Relaxed surfaces of Sr2Ba4TiMnMg2Mo2O18 (Immm)

Miller indices refer to the conventional cell with roughly a = 17.0 Å, b = 8.0 Å, c = 5.6 Å. A slab's termination, or an adsorbate's site, needn't be the most stable one. Unless it was free, the lattice is the bulk crystal's, which may come from another functional.

A (301) slab with H2O added as an adsorbate (Ba16H2Mg8Mn4Mo8O73Sr8Ti4), relaxed in r2SCAN+U with the first 44 atoms held:
123
Lattice="12.6381 0 0 -4.9977 15.0888 0 0 0 23.7426" pbc="T T F"
O 7.459 2.471 6.6
O 4.96 10.016 6.6
O 2.62 5.054 6.741
O 0.121 12.598 6.742
Ba 4.818 3.803 6.791
Ba 3.636 7.369 6.793
Ba 2.319 11.347 6.792
Ba 1.137 14.913 6.792
O 5.416 1.796 8.242
O 2.919 9.341 8.244
Mo 7.758 2.57 8.323
Mo 5.259 10.115 8.323
O 12.053 1.726 8.383
O 10.702 5.812 8.383
O 9.555 9.27 8.383
O 8.203 13.357 8.383
O 9.436 3.126 8.524
Mn 2.401 4.978 8.526
O 4.486 5.674 8.508
O 6.937 10.671 8.524
Mn -0.098 12.522 8.526
O 1.987 13.218 8.507
O 1.829 0.608 8.586
O 3.168 3.119 8.621
Mg -1.181 3.795 8.593
O 1.901 6.939 8.621
O 8.317 6.941 8.582
O -0.67 8.152 8.586
O 0.67 10.664 8.621
Mg -3.68 11.339 8.593
O -0.598 14.483 8.621
O 5.818 14.485 8.582
O 7.992 0.741 8.662
O 6.854 4.178 8.662
O 0.691 4.414 8.727
Mo 10.107 7.534 8.68
O 5.493 8.285 8.662
O 4.355 11.722 8.662
O -1.808 11.959 8.727
Mo 7.608 15.078 8.68
Ti 3.726 1.232 8.829
Mg 6.357 6.291 8.783
Ti 1.228 8.776 8.829
Mg 3.858 13.835 8.783
O 12.634 -0.001 10.492
O 7.433 2.473 10.546
Ba 1.284 2.617 10.541
O 2.621 5.055 10.497
Ba 0.089 6.211 10.547
O 10.128 7.54 10.499
O 4.941 9.998 10.546
Ba -1.218 10.16 10.541
O 0.115 12.597 10.488
Ba -2.405 13.754 10.535
Ba 10.034 1.244 10.584
O 3.813 1.266 10.616
Sr 4.982 3.852 10.56
Ba 8.812 4.981 10.597
Sr 3.798 7.427 10.561
O 1.314 8.805 10.617
Ba 7.543 8.81 10.596
Sr 2.501 11.435 10.571
Ba 6.294 12.536 10.585
Sr 1.338 14.95 10.572
O 11.357 3.758 10.743
O 8.854 11.308 10.741
O 6.223 6.247 10.767
O 3.78 13.81 10.75
Mg 2.582 5.041 12.416
Mg 0.076 12.583 12.404
Ti 7.504 2.495 12.477
O 9.331 3.075 12.479
Mg 10.097 7.532 12.536
Ti 5.008 10.022 12.477
O 6.822 10.647 12.479
Mg 7.617 15.08 12.484
O 1.946 0.639 12.629
O 8.161 0.574 12.582
O 5.65 1.868 12.615
O 11.883 1.92 12.636
O 3.294 3.046 12.627
O 6.889 4.424 12.614
O 10.673 5.537 12.639
Mn 6.295 6.271 12.58
O 1.96 7.067 12.625
O 5.669 8.107 12.614
O -0.56 8.192 12.629
O 3.15 9.418 12.614
O 9.367 9.473 12.638
O 0.788 10.601 12.614
O 4.39 11.956 12.582
O 8.178 13.097 12.635
Mn 3.813 13.821 12.639
O -0.534 14.599 12.616
Mo -1.124 3.803 12.736
O 0.586 4.378 12.73
O 8.103 6.869 12.674
Mo -3.63 11.366 12.735
O -1.916 11.926 12.727
O 5.679 14.439 12.716
O 4.469 5.667 12.822
O 1.969 13.21 12.763
Mo 3.647 1.196 12.878
Mo 1.136 8.76 12.878
Sr 9.897 1.287 14.195
Sr 6.209 12.419 14.196
Sr 8.81 4.917 14.263
Sr 7.502 8.86 14.263
Ba 6.456 0.06 14.482
O 7.572 2.491 14.499
O 10.977 3.61 14.458
Ba 5.196 3.729 14.49
Ba 3.893 7.655 14.489
O 5.063 10.066 14.499
O 8.462 11.201 14.457
Ba 2.715 11.348 14.481
O 3.912 1.279 14.627
O 1.405 8.854 14.624
O 3.882 13.844 14.572
O 6.237 6.252 14.723
H 7.03 6.516 15.242
O 8.649 7.053 15.603
H 9.078 7.198 16.449

A (301) slab with H2O added as an adsorbate (Ba16H2Mg8Mn4Mo8O73Sr8Ti4), relaxed in r2SCAN+U with the first 52 atoms held:
123
Lattice="12.6381 0 0 -4.9977 15.0888 0 0 0 23.7426" pbc="T T F"
O 3.925 1.3 6.6
O 1.425 8.843 6.6
Ba 6.448 0.078 6.735
O 7.568 2.507 6.678
Ba 5.22 3.786 6.735
O 6.359 6.293 6.659
Ba 3.949 7.622 6.735
O 5.069 10.052 6.678
Ba 2.721 11.331 6.735
O 3.86 13.837 6.659
O 10.972 3.634 6.765
O 8.473 11.178 6.765
Sr 9.896 1.31 7.003
Sr 8.721 4.856 7.003
Sr 7.397 8.854 7.003
Sr 6.222 12.401 7.003
Mo 3.657 1.211 8.348
Mo 1.158 8.755 8.347
Mo -1.149 3.805 8.506
O 0.563 4.373 8.51
O 4.468 5.667 8.496
O 8.175 6.894 8.493
Mo -3.648 11.35 8.506
O -1.936 11.917 8.51
O 1.969 13.211 8.496
O 5.676 14.438 8.494
O 1.956 0.648 8.587
O 8.164 0.567 8.626
O 5.66 1.875 8.615
O 11.873 1.913 8.574
O 3.301 3.056 8.598
O 6.888 4.419 8.625
O 10.668 5.553 8.574
Mn 6.303 6.274 8.578
O 1.973 7.063 8.598
O 5.665 8.112 8.625
O -0.543 8.192 8.586
O 3.161 9.419 8.615
O 9.375 9.457 8.574
O 0.802 10.6 8.598
O 4.389 11.964 8.625
O 8.169 13.098 8.574
Mn 3.805 13.818 8.578
O -0.525 14.607 8.598
Mg 12.634 -0.001 8.732
O 9.333 3.092 8.694
Mg 10.136 7.543 8.732
O 6.834 10.636 8.694
Ti 7.503 2.484 8.768
Mg 2.545 5.029 8.812
Ti 5.004 10.029 8.768
Mg 0.046 12.573 8.812
O 11.336 3.756 10.485
O 6.279 6.264 10.476
O 8.839 11.3 10.486
O 3.78 13.813 10.475
Ba 10.028 1.248 10.647
O 3.82 1.268 10.606
Sr 4.998 3.888 10.644
Ba 8.791 4.985 10.645
Sr 3.837 7.402 10.647
O 1.294 8.816 10.598
Ba 7.537 8.791 10.642
Ba 6.295 12.537 10.64
Sr 1.335 14.938 10.647
O 12.628 -0.001 10.711
O 7.445 2.47 10.673
Ba 1.289 2.624 10.697
O 2.644 5.036 10.734
Ba 0.099 6.213 10.676
O -2.485 7.538 10.719
O 4.955 10.015 10.672
Ba -1.206 10.169 10.702
Sr 2.493 11.439 10.656
O 0.129 12.598 10.741
Ba -2.395 13.752 10.697
Ti 3.735 1.237 12.391
Mg 6.334 6.286 12.419
Ti 1.251 8.774 12.383
Mg 3.844 13.826 12.421
O 0.716 4.452 12.499
O 1.961 6.943 12.541
Mo 10.109 7.526 12.524
O -1.783 11.969 12.514
Mo 7.607 15.081 12.516
O 1.833 0.606 12.612
O 7.996 0.729 12.611
O 3.175 3.114 12.629
Mg -1.155 3.804 12.649
O 6.852 4.2 12.61
O 8.33 6.943 12.649
O 5.521 8.272 12.596
O 0.681 10.646 12.625
O 4.369 11.75 12.6
O -0.583 14.494 12.622
O 5.825 14.496 12.65
O 9.406 3.117 12.724
Mn 2.447 5.015 12.684
O -0.645 8.117 12.668
O 6.919 10.663 12.713
Mg -3.658 11.35 12.653
Mn -0.06 12.536 12.718
O -0.574 1.743 12.805
O 4.469 5.658 12.768
O 10.707 5.796 12.823
O -3.061 9.274 12.809
O 1.983 13.204 12.76
O 8.209 13.354 12.808
Mo 7.715 2.561 12.933
O 2.961 9.357 12.912
Mo 5.225 10.106 12.91
O 5.433 1.809 12.974
Ba 4.793 3.807 14.469
O 2.56 5.087 14.506
Ba 3.65 7.429 14.487
Ba 2.3 11.314 14.478
O 0.129 12.6 14.509
Ba 1.139 14.915 14.468
O 4.917 10.002 14.635
O 7.413 2.465 14.657
H 0.262 7.145 14.695
H 1.389 6.14 15.024
O 0.988 7.019 15.32

A (301) slab with H2O added as an adsorbate (Ba16H2Mg8Mn4Mo8O73Sr8Ti4), relaxed in r2SCAN+U with the first 44 atoms held:
123
Lattice="12.6381 0 0 -4.9977 15.0888 0 0 0 23.7426" pbc="T T F"
O 7.459 2.471 6.6
O 4.96 10.016 6.6
O 2.62 5.054 6.741
O 0.121 12.598 6.742
Ba 4.818 3.803 6.791
Ba 3.636 7.369 6.793
Ba 2.319 11.347 6.792
Ba 1.137 14.913 6.792
O 5.416 1.796 8.242
O 2.919 9.341 8.244
Mo 7.758 2.57 8.323
Mo 5.259 10.115 8.323
O 12.053 1.726 8.383
O 10.702 5.812 8.383
O 9.555 9.27 8.383
O 8.203 13.357 8.383
O 9.436 3.126 8.524
Mn 2.401 4.978 8.526
O 4.486 5.674 8.508
O 6.937 10.671 8.524
Mn -0.098 12.522 8.526
O 1.987 13.218 8.507
O 1.829 0.608 8.586
O 3.168 3.119 8.621
Mg -1.181 3.795 8.593
O 1.901 6.939 8.621
O 8.317 6.941 8.582
O -0.67 8.152 8.586
O 0.67 10.664 8.621
Mg -3.68 11.339 8.593
O -0.598 14.483 8.621
O 5.818 14.485 8.582
O 7.992 0.741 8.662
O 6.854 4.178 8.662
O 0.691 4.414 8.727
Mo 10.107 7.534 8.68
O 5.493 8.285 8.662
O 4.355 11.722 8.662
O -1.808 11.959 8.727
Mo 7.608 15.078 8.68
Ti 3.726 1.232 8.829
Mg 6.357 6.291 8.783
Ti 1.228 8.776 8.829
Mg 3.858 13.835 8.783
O 12.632 -0.001 10.495
O 7.44 2.463 10.546
Ba 1.294 2.615 10.535
O 2.611 5.049 10.494
O 10.132 7.544 10.497
O 4.929 10.005 10.546
Ba -1.215 10.161 10.542
O 0.113 12.597 10.495
Ba -2.402 13.754 10.542
Ba 10.028 1.24 10.588
O 3.81 1.261 10.617
Sr 4.992 3.89 10.563
Ba 8.799 4.998 10.594
Ba 0.089 6.212 10.551
Sr 3.826 7.399 10.563
O 1.325 8.811 10.615
Ba 7.537 8.789 10.58
Sr 2.495 11.435 10.566
Ba 6.294 12.534 10.589
Sr 1.331 14.948 10.571
O 6.248 6.254 10.745
O 11.358 3.75 10.763
O 8.851 11.319 10.752
O 3.777 13.811 10.755
Mg 2.576 5.035 12.413
Mg 0.078 12.582 12.414
Ti 7.489 2.491 12.463
O 9.331 3.092 12.491
Mg 10.083 7.572 12.539
Ti 5.001 10.017 12.464
O 6.815 10.63 12.485
Mg 7.616 15.065 12.492
O 1.944 0.641 12.641
O 8.163 0.577 12.591
O 5.654 1.869 12.622
O 3.294 3.047 12.625
O 6.885 4.404 12.582
Mn 6.304 6.273 12.627
O 1.955 7.05 12.633
O 5.655 8.119 12.583
O -0.537 8.206 12.598
O 3.143 9.405 12.631
O 9.357 9.479 12.633
O 0.799 10.605 12.632
O 4.385 11.95 12.59
Mn 3.81 13.82 12.647
O -0.535 14.604 12.627
O 11.876 1.902 12.667
Mo -1.12 3.77 12.746
O 0.589 4.349 12.749
O 10.719 5.551 12.658
O 8.143 6.881 12.653
Mo -3.634 11.359 12.747
O -1.921 11.922 12.746
O 8.167 13.089 12.659
O 5.674 14.436 12.722
O 4.458 5.662 12.781
O 1.968 13.215 12.774
Mo 3.645 1.205 12.888
Mo 1.162 8.757 12.878
H -1.682 6.37 14.117
Sr 9.878 1.291 14.211
Sr 8.693 4.909 14.222
Sr 7.427 8.799 14.201
Sr 6.206 12.403 14.203
Ba 6.448 0.073 14.487
O 7.573 2.513 14.51
O 10.96 3.637 14.469
Ba 5.216 3.794 14.486
Ba 3.957 7.611 14.489
O 5.071 10.046 14.506
O 8.452 11.164 14.467
Ba 2.718 11.339 14.488
O 3.914 1.296 14.634
O 6.392 6.302 14.565
O 1.378 8.824 14.639
O 3.88 13.842 14.582
O -2.125 7.068 14.692
H -1.411 7.649 14.983

A (301) slab with H2O added as an adsorbate (Ba16H2Mg8Mn4Mo8O73Sr8Ti4), relaxed in r2SCAN+U with the first 52 atoms held:
123
Lattice="12.6381 0 0 -4.9977 15.0888 0 0 0 23.7426" pbc="T T F"
O 3.925 1.3 6.6
O 1.425 8.843 6.6
Ba 6.448 0.078 6.735
O 7.568 2.507 6.678
Ba 5.22 3.786 6.735
O 6.359 6.293 6.659
Ba 3.949 7.622 6.735
O 5.069 10.052 6.678
Ba 2.721 11.331 6.735
O 3.86 13.837 6.659
O 10.972 3.634 6.765
O 8.473 11.178 6.765
Sr 9.896 1.31 7.003
Sr 8.721 4.856 7.003
Sr 7.397 8.854 7.003
Sr 6.222 12.401 7.003
Mo 3.657 1.211 8.348
Mo 1.158 8.755 8.347
Mo -1.149 3.805 8.506
O 0.563 4.373 8.51
O 4.468 5.667 8.496
O 8.175 6.894 8.493
Mo -3.648 11.35 8.506
O -1.936 11.917 8.51
O 1.969 13.211 8.496
O 5.676 14.438 8.494
O 1.956 0.648 8.587
O 8.164 0.567 8.626
O 5.66 1.875 8.615
O 11.873 1.913 8.574
O 3.301 3.056 8.598
O 6.888 4.419 8.625
O 10.668 5.553 8.574
Mn 6.303 6.274 8.578
O 1.973 7.063 8.598
O 5.665 8.112 8.625
O -0.543 8.192 8.586
O 3.161 9.419 8.615
O 9.375 9.457 8.574
O 0.802 10.6 8.598
O 4.389 11.964 8.625
O 8.169 13.098 8.574
Mn 3.805 13.818 8.578
O -0.525 14.607 8.598
Mg 12.634 -0.001 8.732
O 9.333 3.092 8.694
Mg 10.136 7.543 8.732
O 6.834 10.636 8.694
Ti 7.503 2.484 8.768
Mg 2.545 5.029 8.812
Ti 5.004 10.029 8.768
Mg 0.046 12.573 8.812
O 11.347 3.752 10.487
O 6.26 6.251 10.481
O 8.835 11.303 10.484
O 3.786 13.818 10.473
Ba 10.031 1.237 10.636
O 3.82 1.263 10.595
Sr 5.035 3.877 10.609
O 1.243 8.777 10.63
Ba 6.296 12.529 10.641
Sr 1.342 14.919 10.643
O 12.628 0.004 10.712
O 7.444 2.466 10.679
Ba 1.285 2.606 10.691
O 2.676 5.018 10.746
Ba 8.789 5.002 10.65
Ba 0.101 6.267 10.702
Sr 3.792 7.509 10.652
O 10.125 7.534 10.706
Ba 7.536 8.789 10.653
O 4.977 10.019 10.658
Ba -1.196 10.155 10.688
Sr 2.489 11.412 10.67
O 0.115 12.621 10.731
Ba -2.399 13.743 10.692
Ti 3.737 1.23 12.379
Mg 6.31 6.305 12.424
Mg 3.836 13.802 12.417
O 0.763 4.446 12.532
O 2.027 6.88 12.523
Mo 10.107 7.529 12.515
Ti 1.265 8.865 12.492
O -1.779 11.964 12.506
Mo 7.604 15.083 12.517
O 1.842 0.615 12.605
O 8.018 0.721 12.608
O 3.211 3.103 12.622
Mg -1.156 3.817 12.598
O 6.84 4.189 12.606
Mn 2.497 5.035 12.595
O -0.699 8.127 12.634
O 5.519 8.254 12.604
O 0.704 10.679 12.553
Mg -3.658 11.333 12.639
O 4.381 11.774 12.6
O -0.588 14.486 12.621
O 9.411 3.115 12.707
O 8.32 6.925 12.652
O 3.067 9.393 12.678
O 6.892 10.655 12.704
Mn -0.057 12.56 12.698
O 1.957 13.214 12.731
O 5.829 14.508 12.655
O -0.56 1.755 12.808
O 4.435 5.624 12.849
O 10.708 5.781 12.783
O 9.541 9.272 12.793
O -4.425 13.366 12.817
Mo 7.728 2.547 12.91
Mo 5.187 10.101 12.89
O 5.455 1.781 12.961
Ba 4.896 3.756 14.438
Ba 3.575 7.499 14.487
Ba 2.255 11.258 14.532
O 0.126 12.604 14.498
Ba 1.156 14.894 14.459
O 7.418 2.465 14.642
O 2.514 5.015 14.591
O 1.301 8.776 14.624
O 4.86 9.982 14.618
H 1.609 4.726 14.755
H 0.409 8.509 14.861
